Relaxed structures from a DFT study of Sc at the Σ5 (310)[001] symmetric tilt grain boundary in fcc Cu

They can include metastable forms and reference structures, such as a clean host or a free molecule. Learned potentials proposed many of the starting structures, and made any amorphous part.

A periodic cell (Cu160Sc), relaxed in r2SCAN with the first 24 atoms held:
161
Lattice="7.1513 5.6536 0 -7.1513 5.6536 0 0 0 23.2678" pbc="T T T"
Cu 0.894 0.896 0
Cu -4.469 4.713 0
Cu -0.894 4.713 0
Cu 2.682 4.714 0
Cu -2.682 6.549 0
Cu 0.894 6.549 0
Cu 4.47 6.549 0
Cu -0.894 10.367 0
Cu -2.681 3.13 1.147
Cu 0.894 3.131 1.147
Cu -2.682 8.784 1.147
Cu 0.894 8.784 1.147
Cu -0.894 1.404 1.563
Cu -4.469 7.059 1.563
Cu -0.894 7.058 1.563
Cu 2.682 7.058 1.563
Cu -0.894 1.404 21.704
Cu -4.469 7.059 21.704
Cu -0.894 7.058 21.704
Cu 2.682 7.058 21.704
Cu -2.681 3.13 22.12
Cu 0.894 3.131 22.12
Cu -2.682 8.784 22.12
Cu 0.894 8.784 22.12
Cu -6.243 5.353 2.098
Cu -2.693 5.352 2.098
Cu 0.89 5.356 2.087
Cu 4.475 5.357 2.086
Cu -4.468 3.687 2.7
Cu -0.903 3.693 2.697
Cu 2.683 3.706 2.663
Cu -0.883 9.348 2.694
Cu 0.897 1.949 3.267
Cu -2.684 7.603 3.267
Cu 0.913 7.603 3.272
Cu 4.452 7.602 3.272
Cu -4.469 5.918 3.844
Cu -0.895 5.925 3.791
Cu 2.682 5.919 3.81
Cu 6.26 5.926 3.792
Cu -2.717 4.221 4.398
Cu 0.909 4.228 4.355
Cu 4.457 4.228 4.354
Cu 0.931 9.875 4.397
Cu -0.909 2.525 4.92
Cu 2.683 2.57 4.904
Cu -0.878 8.179 4.918
Cu 2.682 8.176 4.994
Cu 0.89 0.841 5.494
Cu -2.678 6.496 5.492
Cu 0.904 6.491 5.495
Cu 4.46 6.489 5.495
Cu -0.886 4.753 5.968
Cu -0.9 10.406 5.971
Cu 2.682 4.778 6.103
Cu -4.47 4.774 6.202
Cu -2.694 3.058 6.685
Cu 0.862 3.131 6.666
Cu 0.906 8.713 6.683
Cu -2.65 8.787 6.665
Cu -4.468 7.184 7.064
Cu -0.865 1.453 7.156
Cu -0.922 7.109 7.155
Cu 2.682 6.958 7.313
Cu -6.467 5.249 7.645
Cu -2.471 5.248 7.64
Cu 0.733 5.362 7.647
Cu 4.628 5.362 7.646
Cu 0.884 1.793 8.819
Cu -0.769 3.66 8.821
Sc 2.681 3.85 8.827
Cu -4.467 5.695 8.831
Cu -2.669 7.445 8.82
Cu 0.784 7.523 8.817
Cu 4.58 7.522 8.819
Cu 2.681 9.046 8.774
Cu -1.018 9.317 8.824
Cu -6.465 5.255 10.012
Cu -2.465 5.251 10.008
Cu 0.74 5.369 10.009
Cu 4.625 5.368 10.009
Cu 2.683 6.972 10.322
Cu -0.865 1.456 10.485
Cu -0.918 7.112 10.486
Cu -4.469 7.189 10.585
Cu -2.694 3.057 10.952
Cu 0.862 3.131 10.975
Cu 0.915 8.712 10.95
Cu -2.648 8.785 10.973
Cu -4.465 4.774 11.441
Cu 2.684 4.782 11.544
Cu -0.882 4.753 11.677
Cu -0.899 10.404 11.674
Cu 0.89 0.847 12.159
Cu -2.674 6.501 12.156
Cu 0.911 6.499 12.158
Cu 4.461 6.497 12.158
Cu -0.908 2.521 12.729
Cu 2.684 2.567 12.746
Cu -0.873 8.174 12.728
Cu 2.686 8.175 12.654
Cu -2.716 4.215 13.236
Cu 0.936 9.868 13.233
Cu 0.912 4.222 13.281
Cu 4.458 4.221 13.28
Cu -4.467 5.919 13.794
Cu 2.685 5.92 13.836
Cu 6.26 5.926 13.849
Cu -0.89 5.926 13.85
Cu 0.897 1.968 14.404
Cu -2.679 7.622 14.402
Cu 0.916 7.622 14.401
Cu 4.453 7.621 14.401
Cu -4.466 3.658 14.95
Cu -0.903 3.664 14.951
Cu 2.685 3.668 14.984
Cu -0.88 9.318 14.95
Cu -6.246 5.354 15.501
Cu -2.689 5.355 15.502
Cu 0.895 5.359 15.52
Cu 4.472 5.36 15.519
Cu -0.893 1.406 16.081
Cu -4.468 7.053 16.072
Cu -0.892 7.06 16.083
Cu 2.683 7.055 16.095
Cu -2.683 3.102 16.648
Cu 0.896 8.756 16.649
Cu 0.889 3.102 16.65
Cu -2.676 8.756 16.651
Cu -4.47 4.796 17.203
Cu -0.899 4.797 17.202
Cu 2.682 4.8 17.214
Cu -0.89 10.451 17.201
Cu 0.895 0.834 17.755
Cu -2.684 6.489 17.756
Cu 0.89 6.489 17.763
Cu 4.473 6.489 17.764
Cu -0.895 2.539 18.332
Cu 2.682 2.538 18.324
Cu -0.892 8.193 18.332
Cu 2.682 8.194 18.333
Cu -2.683 4.239 18.902
Cu 0.891 4.238 18.901
Cu 4.472 4.238 18.902
Cu 0.893 9.893 18.902
Cu -4.47 5.929 19.455
Cu -0.897 5.928 19.456
Cu 2.682 5.929 19.458
Cu 6.26 5.929 19.457
Cu 0.895 1.954 19.991
Cu -2.682 7.607 19.992
Cu 0.894 7.607 19.994
Cu 4.47 7.607 19.993
Cu -4.47 3.7 20.581
Cu -0.894 3.699 20.582
Cu 2.682 3.699 20.577
Cu -0.895 9.354 20.582
Cu -6.257 5.358 21.18
Cu -2.682 5.358 21.179
Cu 0.894 5.359 21.178
Cu 4.47 5.358 21.178

A periodic cell (Cu160), relaxed in r2SCAN with the first 24 atoms held:
160
Lattice="7.1513 5.6536 0 -7.1513 5.6536 0 0 0 23.2678" pbc="T T T"
Cu 0.894 0.896 0
Cu -4.469 4.713 0
Cu -0.894 4.713 0
Cu 2.682 4.714 0
Cu -2.682 6.549 0
Cu 0.894 6.549 0
Cu 4.47 6.549 0
Cu -0.894 10.367 0
Cu -2.681 3.13 1.147
Cu 0.894 3.131 1.147
Cu -2.682 8.784 1.147
Cu 0.894 8.784 1.147
Cu -0.894 1.404 1.563
Cu -4.469 7.059 1.563
Cu -0.894 7.058 1.563
Cu 2.682 7.058 1.563
Cu -0.894 1.404 21.704
Cu -4.469 7.059 21.704
Cu -0.894 7.058 21.704
Cu 2.682 7.058 21.704
Cu -2.681 3.13 22.12
Cu 0.894 3.131 22.12
Cu -2.682 8.784 22.12
Cu 0.894 8.784 22.12
Cu -6.247 5.353 2.102
Cu -2.691 5.353 2.102
Cu 0.89 5.359 2.09
Cu 4.475 5.359 2.09
Cu -4.469 3.69 2.706
Cu -0.905 3.694 2.701
Cu 2.682 3.712 2.662
Cu -0.882 9.348 2.7
Cu 0.888 1.954 3.267
Cu -2.676 7.607 3.267
Cu 0.91 7.607 3.283
Cu 4.454 7.607 3.282
Cu -4.47 5.923 3.843
Cu -0.888 5.927 3.803
Cu 2.682 5.927 3.823
Cu 6.253 5.927 3.804
Cu -2.707 4.232 4.411
Cu 0.9 4.235 4.361
Cu 4.463 4.234 4.361
Cu 0.919 9.885 4.412
Cu -0.92 2.528 4.943
Cu 2.681 2.574 4.887
Cu -0.869 8.183 4.941
Cu 2.682 8.195 4.998
Cu 0.873 0.851 5.489
Cu -2.663 6.505 5.488
Cu 0.905 6.497 5.519
Cu 4.456 6.495 5.521
Cu -0.875 4.766 6.013
Cu -0.914 10.419 6.017
Cu 2.679 4.754 6.094
Cu -4.468 4.788 6.194
Cu 0.851 3.114 6.642
Cu -2.642 8.768 6.643
Cu -2.685 3.086 6.708
Cu 0.897 8.74 6.708
Cu -4.47 7.193 7.03
Cu -0.881 1.443 7.22
Cu -0.907 7.1 7.219
Cu 2.681 6.986 7.264
Cu -6.435 5.305 7.642
Cu -2.502 5.303 7.64
Cu 0.826 5.3 7.655
Cu 4.532 5.301 7.658
Cu 0.976 1.932 8.814
Cu -0.833 3.672 8.807
Cu -4.467 5.754 8.83
Cu 0.85 7.484 8.81
Cu 4.515 7.486 8.81
Cu -2.761 7.582 8.815
Cu 2.681 9.087 8.775
Cu -0.954 9.328 8.813
Cu -6.445 5.315 9.997
Cu -2.488 5.314 9.995
Cu 0.824 5.311 9.98
Cu 4.544 5.312 9.982
Cu -0.882 1.457 10.409
Cu 2.684 6.998 10.358
Cu -0.902 7.111 10.411
Cu -4.468 7.213 10.606
Cu -2.687 3.092 10.912
Cu 0.905 8.747 10.911
Cu 0.849 3.12 10.984
Cu -2.635 8.775 10.983
Cu -4.466 4.796 11.427
Cu 2.684 4.761 11.533
Cu -0.871 4.773 11.623
Cu -0.911 10.425 11.62
Cu 0.874 0.865 12.149
Cu -2.659 6.519 12.147
Cu 0.911 6.51 12.116
Cu 4.457 6.508 12.116
Cu 2.684 8.201 12.632
Cu -0.92 2.533 12.692
Cu 2.683 2.579 12.75
Cu -0.864 8.186 12.692
Cu -2.707 4.233 13.207
Cu 0.924 9.886 13.207
Cu 0.904 4.235 13.261
Cu 4.464 4.235 13.261
Cu -4.468 5.931 13.78
Cu -0.884 5.936 13.824
Cu 2.684 5.934 13.806
Cu 6.253 5.934 13.824
Cu 0.888 1.98 14.391
Cu -2.671 7.634 14.39
Cu 0.914 7.632 14.373
Cu 4.454 7.631 14.373
Cu -4.468 3.67 14.926
Cu -0.905 3.673 14.932
Cu -0.879 9.326 14.932
Cu 2.685 3.681 14.972
Cu -6.249 5.362 15.484
Cu -2.687 5.363 15.485
Cu 0.897 5.368 15.504
Cu 4.47 5.369 15.504
Cu -0.898 1.411 16.066
Cu -4.468 7.061 16.056
Cu -0.889 7.066 16.066
Cu 2.682 7.063 16.071
Cu -2.685 3.107 16.631
Cu 0.886 3.11 16.638
Cu -2.674 8.763 16.638
Cu 0.897 8.762 16.632
Cu -4.47 4.801 17.188
Cu -0.899 4.803 17.19
Cu 2.681 4.806 17.206
Cu -0.89 10.457 17.189
Cu 0.895 0.84 17.742
Cu -2.684 6.494 17.743
Cu 0.892 6.494 17.753
Cu 4.47 6.494 17.753
Cu -0.897 2.543 18.32
Cu 2.682 2.542 18.313
Cu -0.891 8.197 18.32
Cu 2.681 8.196 18.321
Cu -2.683 4.242 18.892
Cu 0.89 4.241 18.893
Cu 4.472 4.241 18.893
Cu 0.894 9.896 18.892
Cu -4.47 5.932 19.447
Cu -0.897 5.931 19.449
Cu 6.259 5.932 19.449
Cu 2.681 5.932 19.454
Cu 0.895 1.956 19.985
Cu -2.682 7.609 19.986
Cu 0.894 7.609 19.989
Cu 4.469 7.609 19.989
Cu -4.47 3.7 20.576
Cu -0.895 3.699 20.576
Cu 2.681 3.698 20.572
Cu -0.894 9.353 20.576
Cu -6.257 5.359 21.175
Cu -2.682 5.359 21.175
Cu 0.893 5.359 21.174
Cu 4.47 5.359 21.174

A periodic cell (Cu159Sc), relaxed in r2SCAN with the first 24 atoms held:
160
Lattice="7.1513 5.6536 0 -7.1513 5.6536 0 0 0 23.2678" pbc="T T T"
Cu 0.894 0.896 0
Cu -4.469 4.713 0
Cu -0.894 4.713 0
Cu 2.682 4.714 0
Cu -2.682 6.549 0
Cu 0.894 6.549 0
Cu 4.47 6.549 0
Cu -0.894 10.367 0
Cu -2.681 3.13 1.147
Cu 0.894 3.131 1.147
Cu -2.682 8.784 1.147
Cu 0.894 8.784 1.147
Cu -0.894 1.404 1.563
Cu -4.469 7.059 1.563
Cu -0.894 7.058 1.563
Cu 2.682 7.058 1.563
Cu -0.894 1.404 21.704
Cu -4.469 7.059 21.704
Cu -0.894 7.058 21.704
Cu 2.682 7.058 21.704
Cu -2.681 3.13 22.12
Cu 0.894 3.131 22.12
Cu -2.682 8.784 22.12
Cu 0.894 8.784 22.12
Cu -6.256 5.356 2.088
Cu -2.681 5.358 2.091
Cu 0.893 5.358 2.091
Cu 4.469 5.356 2.089
Cu -4.469 3.698 2.694
Cu -0.894 3.703 2.684
Cu 2.682 3.698 2.695
Cu -0.894 9.351 2.697
Cu 0.9 1.954 3.271
Cu -2.677 7.61 3.283
Cu 0.889 7.609 3.283
Cu 4.465 7.608 3.271
Cu -4.461 5.933 3.81
Cu -0.893 5.929 3.821
Cu 2.675 5.933 3.811
Cu 6.258 5.935 3.808
Cu -2.678 4.236 4.372
Cu 0.891 4.237 4.373
Cu 4.469 4.246 4.373
Cu 0.896 9.899 4.37
Cu -0.892 2.549 4.921
Cu 2.677 8.196 4.949
Cu 2.691 2.541 4.951
Cu -0.893 8.199 4.959
Cu 0.907 0.852 5.497
Cu -2.671 6.487 5.523
Cu 0.885 6.487 5.525
Cu 4.458 6.505 5.497
Cu -4.451 4.807 6.06
Cu -0.892 4.788 6.089
Cu 2.667 4.807 6.062
Cu -0.891 10.477 6.059
Cu -2.68 3.102 6.635
Cu 0.896 3.102 6.635
Cu -2.68 8.764 6.627
Cu 0.895 8.765 6.625
Cu -0.891 1.455 7.149
Cu -0.892 7.038 7.212
Cu -4.446 7.061 7.215
Cu 2.663 7.064 7.212
Cu -6.223 5.398 7.716
Cu 4.44 5.398 7.716
Cu -2.67 5.348 7.807
Cu 0.887 5.347 7.808
Cu -4.453 3.693 8.293
Cu 2.669 3.689 8.294
Cu -0.89 9.338 8.283
Cu -0.89 3.67 8.363
Cu 0.939 1.966 8.923
Cu -2.646 7.588 8.877
Cu 0.862 7.589 8.873
Cu 4.428 7.623 8.922
Cu 6.256 5.975 9.29
Cu -4.44 5.964 9.528
Cu 2.659 5.963 9.527
Cu -0.89 5.902 9.55
Cu 4.48 4.267 9.9
Cu 0.887 9.935 9.907
Cu -2.72 4.218 10.117
Cu 0.939 4.217 10.12
Cu -0.888 2.436 10.479
Cu 2.816 2.571 10.468
Cu -0.887 8.174 10.473
Cu 2.541 8.23 10.464
Cu 1.101 1.194 11.596
Cu -0.892 4.674 11.634
Cu -4.609 4.778 11.637
Cu 2.841 4.778 11.636
Cu -2.664 6.536 11.633
Cu 0.884 6.532 11.637
Cu 4.266 6.861 11.561
Sc 6.247 5.051 11.653
Cu -0.892 2.399 12.782
Cu 2.799 2.55 12.798
Cu -0.891 8.156 12.794
Cu 2.581 8.202 12.794
Cu 0.937 4.205 13.144
Cu -2.713 4.206 13.151
Cu 4.472 4.239 13.377
Cu 0.898 9.896 13.363
Cu -4.446 5.946 13.747
Cu -0.886 5.889 13.722
Cu 2.666 5.945 13.746
Cu 6.264 5.95 14.01
Cu 0.934 1.948 14.345
Cu 4.44 7.603 14.349
Cu -2.65 7.568 14.386
Cu 0.875 7.572 14.384
Cu -0.888 3.654 14.899
Cu -4.444 3.672 14.972
Cu 2.662 3.671 14.976
Cu -0.888 9.316 14.984
Cu -2.666 5.334 15.461
Cu 0.889 5.335 15.461
Cu -6.215 5.378 15.554
Cu 4.436 5.38 15.555
Cu -0.889 1.445 16.13
Cu -4.446 7.048 16.055
Cu -0.888 7.027 16.052
Cu 2.667 7.05 16.056
Cu -2.676 3.092 16.634
Cu 0.896 3.091 16.635
Cu -2.679 8.751 16.639
Cu 0.899 8.752 16.639
Cu -4.448 4.795 17.208
Cu -0.89 4.778 17.179
Cu 2.666 4.796 17.21
Cu -0.891 10.464 17.207
Cu -2.668 6.478 17.743
Cu 0.889 6.479 17.744
Cu 0.91 0.841 17.771
Cu 4.46 6.495 17.772
Cu 2.69 2.533 18.319
Cu -0.891 8.19 18.307
Cu 2.678 8.186 18.318
Cu -0.892 2.543 18.351
Cu -2.676 4.232 18.896
Cu 0.892 4.231 18.896
Cu 4.47 4.237 18.895
Cu 0.897 9.891 18.894
Cu -0.892 5.924 19.447
Cu -4.46 5.927 19.457
Cu 2.675 5.927 19.458
Cu 6.259 5.928 19.459
Cu 0.9 1.951 19.997
Cu -2.675 7.605 19.983
Cu 0.89 7.605 19.985
Cu 4.466 7.604 19.997
Cu -4.469 3.695 20.573
Cu -0.893 3.702 20.585
Cu 2.682 3.695 20.574
Cu -0.894 9.347 20.569
Cu -6.256 5.355 21.177
Cu -2.68 5.357 21.176
Cu 0.895 5.358 21.177
Cu 4.47 5.355 21.177

A slab (Cu159Sc), relaxed in r2SCAN with the first 24 atoms held:
160
Lattice="7.1513 5.6536 0 -7.1513 5.6536 0 0 0 35.08" pbc="T T F"
Cu -0.896 1.426 16.55
Cu -4.472 7.081 16.55
Cu -0.896 7.08 16.55
Cu 2.679 7.08 16.55
Cu -2.684 3.153 16.962
Cu 0.891 3.153 16.962
Cu -2.684 8.807 16.962
Cu 0.891 8.807 16.962
Cu 0.891 0.918 18.105
Cu -4.472 4.739 18.09
Cu -0.896 4.739 18.09
Cu 2.679 4.74 18.09
Cu -2.684 6.572 18.105
Cu 0.891 6.572 18.105
Cu 4.467 6.572 18.105
Cu -0.896 10.393 18.09
Cu -2.684 3.146 19.253
Cu 0.891 3.147 19.253
Cu -2.684 8.8 19.253
Cu 0.891 8.8 19.253
Cu -0.896 1.416 19.671
Cu -4.472 7.071 19.671
Cu -0.896 7.07 19.671
Cu 2.679 7.07 19.671
Cu -4.465 4.873 6.498
Cu -0.889 4.874 6.497
Cu 2.686 4.874 6.497
Cu -0.889 10.527 6.498
Cu 0.899 0.873 7.001
Cu -2.677 6.527 7.001
Cu 0.899 6.527 7.001
Cu 4.474 6.527 7.001
Cu -0.889 2.56 7.478
Cu 2.686 2.56 7.478
Cu -0.889 8.213 7.477
Cu 2.687 8.213 7.477
Cu -2.677 4.226 8.012
Cu 0.898 4.226 8.012
Cu 4.474 4.226 8.012
Cu 0.899 9.88 8.012
Cu -4.466 5.981 8.636
Cu -0.89 5.981 8.636
Cu 2.686 5.981 8.636
Cu 6.261 5.981 8.636
Cu 0.897 2.027 9.194
Cu -2.678 7.681 9.193
Cu 0.897 7.681 9.193
Cu 4.473 7.681 9.194
Cu -4.467 3.709 9.751
Cu -0.891 3.709 9.751
Cu 2.684 3.709 9.751
Cu -0.891 9.363 9.75
Cu -6.255 5.392 10.312
Cu -2.679 5.392 10.312
Cu 0.896 5.392 10.312
Cu 4.472 5.392 10.312
Cu -0.891 1.436 10.885
Cu -4.467 7.09 10.884
Cu -0.891 7.089 10.884
Cu 2.684 7.09 10.884
Cu -2.68 3.132 11.454
Cu 0.896 3.132 11.454
Cu -2.68 8.786 11.454
Cu 0.896 8.786 11.454
Cu -4.467 4.827 12.017
Cu -0.892 4.827 12.018
Cu 2.683 4.827 12.017
Cu -0.892 10.481 12.017
Cu 0.895 0.863 12.578
Cu -2.68 6.516 12.579
Cu 0.895 6.516 12.578
Cu 4.471 6.516 12.578
Cu -0.893 2.562 13.146
Cu 2.683 2.563 13.145
Cu -0.893 8.216 13.145
Cu 2.682 8.216 13.145
Cu -2.683 4.261 13.719
Cu 0.893 4.261 13.719
Cu 4.469 4.262 13.718
Cu 0.893 9.915 13.718
Cu -4.471 5.955 14.284
Cu -0.895 5.955 14.285
Cu 2.68 5.954 14.284
Cu 6.256 5.955 14.284
Cu 0.892 1.978 14.824
Cu -2.683 7.631 14.824
Cu 0.893 7.631 14.824
Cu 4.468 7.631 14.824
Cu -4.472 3.718 15.403
Cu -0.896 3.718 15.404
Cu 2.68 3.718 15.403
Cu -0.896 9.372 15.403
Cu -6.259 5.379 16.005
Cu -2.684 5.379 16.006
Cu 0.893 5.379 16.006
Cu 4.468 5.379 16.005
Cu -6.253 5.375 20.2
Cu -2.68 5.371 20.203
Cu 0.886 5.372 20.203
Cu 4.459 5.374 20.2
Cu -4.467 3.713 20.802
Cu -0.897 3.706 20.807
Cu 2.674 3.713 20.802
Cu -0.897 9.375 20.79
Cu 0.895 1.969 21.393
Cu -2.683 7.625 21.391
Cu 0.891 7.627 21.392
Cu 4.465 7.622 21.393
Cu -4.458 5.946 21.934
Cu -0.895 5.94 21.935
Cu 2.669 5.946 21.933
Cu 6.257 5.952 21.921
Cu -2.674 4.246 22.499
Cu 0.885 4.247 22.5
Cu 4.465 4.263 22.476
Cu 0.898 9.917 22.477
Cu -0.893 8.219 23.049
Cu -0.894 2.548 23.081
Cu 2.683 2.562 23.069
Cu 2.68 8.215 23.069
Cu 0.908 0.862 23.636
Cu -2.665 6.513 23.641
Cu 0.876 6.511 23.641
Cu 4.457 6.514 23.636
Cu -4.448 4.823 24.19
Cu -0.895 4.807 24.215
Cu 2.661 4.823 24.191
Cu -0.894 10.493 24.163
Cu -2.673 8.799 24.735
Cu 0.886 8.797 24.735
Cu -2.68 3.103 24.789
Cu 0.89 3.104 24.79
Cu -4.434 7.093 25.332
Cu 2.645 7.093 25.333
Cu -0.893 1.41 25.352
Cu -0.893 7.107 25.351
Cu -6.224 5.417 25.872
Cu -2.626 5.408 25.926
Cu 0.838 5.408 25.926
Cu 4.437 5.418 25.872
Cu -4.468 3.705 26.414
Cu 2.683 3.705 26.414
Cu -0.893 9.44 26.399
Cu -0.893 3.668 26.465
Cu -2.622 7.724 27.043
Cu 0.839 7.724 27.044
Cu 0.934 1.877 27.111
Cu 4.432 7.531 27.111
Cu 6.258 5.935 27.634
Cu -4.325 5.963 27.605
Cu 2.54 5.963 27.604
Cu -2.796 4.096 28.094
Cu 1.011 4.095 28.093
Cu 4.37 4.38 28.082
Sc -0.894 5.945 28.069
Cu 0.997 10.036 28.083
Cu 2.802 2.543 28.61
Cu -0.893 2.637 28.605
Cu 2.565 8.197 28.611
Cu -0.892 8.624 28.628

A slab (Cu159Sc), relaxed in r2SCAN with the first 24 atoms held:
160
Lattice="7.1513 5.6536 0 -7.1513 5.6536 0 0 0 35.08" pbc="T T F"
Cu -0.896 1.426 16.55
Cu -4.472 7.081 16.55
Cu -0.896 7.08 16.55
Cu 2.679 7.08 16.55
Cu -2.684 3.153 16.962
Cu 0.891 3.153 16.962
Cu -2.684 8.807 16.962
Cu 0.891 8.807 16.962
Cu 0.891 0.918 18.105
Cu -4.472 4.739 18.09
Cu -0.896 4.739 18.09
Cu 2.679 4.74 18.09
Cu -2.684 6.572 18.105
Cu 0.891 6.572 18.105
Cu 4.467 6.572 18.105
Cu -0.896 10.393 18.09
Cu -2.684 3.146 19.253
Cu 0.891 3.147 19.253
Cu -2.684 8.8 19.253
Cu 0.891 8.8 19.253
Cu -0.896 1.416 19.671
Cu -4.472 7.071 19.671
Cu -0.896 7.07 19.671
Cu 2.679 7.07 19.671
Cu -4.553 4.761 6.455
Cu -0.809 4.762 6.458
Cu 2.629 4.868 6.494
Cu -0.835 10.523 6.492
Sc -2.681 6.736 6.578
Cu 0.95 0.878 6.969
Cu 0.844 6.531 6.972
Cu 4.473 6.497 6.991
Cu -0.883 2.521 7.479
Cu 2.578 2.636 7.544
Cu 2.675 8.174 7.478
Cu -0.785 8.289 7.542
Cu -2.681 4.229 7.929
Cu 4.473 4.194 7.955
Cu 0.865 4.264 8.081
Cu 0.928 9.919 8.081
Cu -4.427 5.995 8.595
Cu -0.932 5.996 8.597
Cu 2.679 5.969 8.633
Cu 6.264 5.968 8.632
Cu 0.875 2.012 9.213
Cu -2.68 7.686 9.165
Cu 0.916 7.668 9.214
Cu 4.472 7.668 9.182
Cu -4.448 3.707 9.743
Cu -0.913 3.708 9.743
Cu 2.686 3.721 9.783
Cu -0.894 9.373 9.782
Cu -6.246 5.394 10.323
Cu -2.681 5.392 10.277
Cu 0.887 5.395 10.323
Cu 4.472 5.385 10.303
Cu -0.901 1.431 10.888
Cu -4.462 7.091 10.873
Cu -0.897 7.091 10.874
Cu 2.693 7.084 10.888
Cu -2.68 3.132 11.451
Cu 0.887 3.134 11.458
Cu -2.68 8.785 11.464
Cu 0.903 8.786 11.457
Cu -4.46 4.828 12.014
Cu -0.903 4.829 12.014
Cu 2.685 4.83 12.029
Cu -0.894 10.483 12.03
Cu 0.899 0.865 12.574
Cu -2.681 6.515 12.567
Cu 0.891 6.518 12.575
Cu 4.47 6.514 12.582
Cu -0.896 2.564 13.147
Cu 2.68 2.562 13.143
Cu -0.893 8.217 13.143
Cu 2.684 8.217 13.148
Cu -2.683 4.262 13.721
Cu 0.888 4.263 13.719
Cu 4.468 4.262 13.727
Cu 0.897 9.917 13.718
Cu -4.469 5.955 14.284
Cu -0.898 5.955 14.284
Cu 2.677 5.955 14.287
Cu 6.259 5.955 14.287
Cu 0.892 1.978 14.823
Cu -2.684 7.63 14.821
Cu 0.891 7.631 14.822
Cu 4.468 7.63 14.825
Cu -4.471 3.719 15.405
Cu -0.897 3.719 15.405
Cu 2.678 3.718 15.404
Cu -0.894 9.371 15.403
Cu -6.257 5.379 16.007
Cu -2.684 5.38 16.008
Cu 0.89 5.379 16.006
Cu 4.468 5.379 16.007
Cu -6.26 5.373 20.199
Cu -2.685 5.373 20.199
Cu 0.891 5.373 20.2
Cu 4.467 5.373 20.2
Cu -4.472 3.713 20.802
Cu -0.897 3.713 20.802
Cu 2.68 3.713 20.801
Cu -0.896 9.366 20.802
Cu 0.893 1.97 21.392
Cu -2.683 7.623 21.393
Cu 0.893 7.623 21.393
Cu 4.468 7.623 21.393
Cu -4.47 5.945 21.931
Cu -0.894 5.945 21.931
Cu 2.682 5.945 21.932
Cu 6.257 5.945 21.932
Cu -2.682 4.256 22.488
Cu 0.894 4.256 22.488
Cu 4.47 4.256 22.488
Cu 0.894 9.909 22.487
Cu -0.893 2.56 23.067
Cu 2.682 2.56 23.066
Cu -0.893 8.214 23.067
Cu 2.682 8.214 23.067
Cu 0.894 0.859 23.637
Cu -2.682 6.513 23.636
Cu 0.894 6.513 23.637
Cu 4.47 6.513 23.637
Cu -4.47 4.822 24.195
Cu -0.894 4.822 24.195
Cu 2.681 4.822 24.195
Cu -0.894 10.476 24.195
Cu -2.682 3.127 24.762
Cu 0.894 3.127 24.762
Cu -2.682 8.781 24.762
Cu 0.894 8.78 24.762
Cu -0.893 1.441 25.332
Cu -4.469 7.094 25.332
Cu -0.893 7.094 25.332
Cu 2.682 7.094 25.332
Cu -6.257 5.412 25.892
Cu -2.681 5.412 25.891
Cu 0.894 5.412 25.892
Cu 4.47 5.412 25.891
Cu -4.468 3.712 26.441
Cu -0.892 3.712 26.441
Cu 2.684 3.712 26.442
Cu -0.892 9.366 26.441
Cu 0.897 1.957 27.066
Cu -2.679 7.611 27.066
Cu 0.897 7.611 27.066
Cu 4.473 7.611 27.066
Cu -4.467 5.944 27.605
Cu -0.892 5.944 27.605
Cu 2.684 5.944 27.606
Cu 6.26 5.944 27.606
Cu -2.679 4.256 28.078
Cu 0.897 4.256 28.078
Cu 4.473 4.256 28.078
Cu 0.897 9.91 28.079
Cu -0.892 2.603 28.58
Cu 2.685 2.603 28.58
Cu -0.891 8.257 28.58
Cu 2.684 8.257 28.58
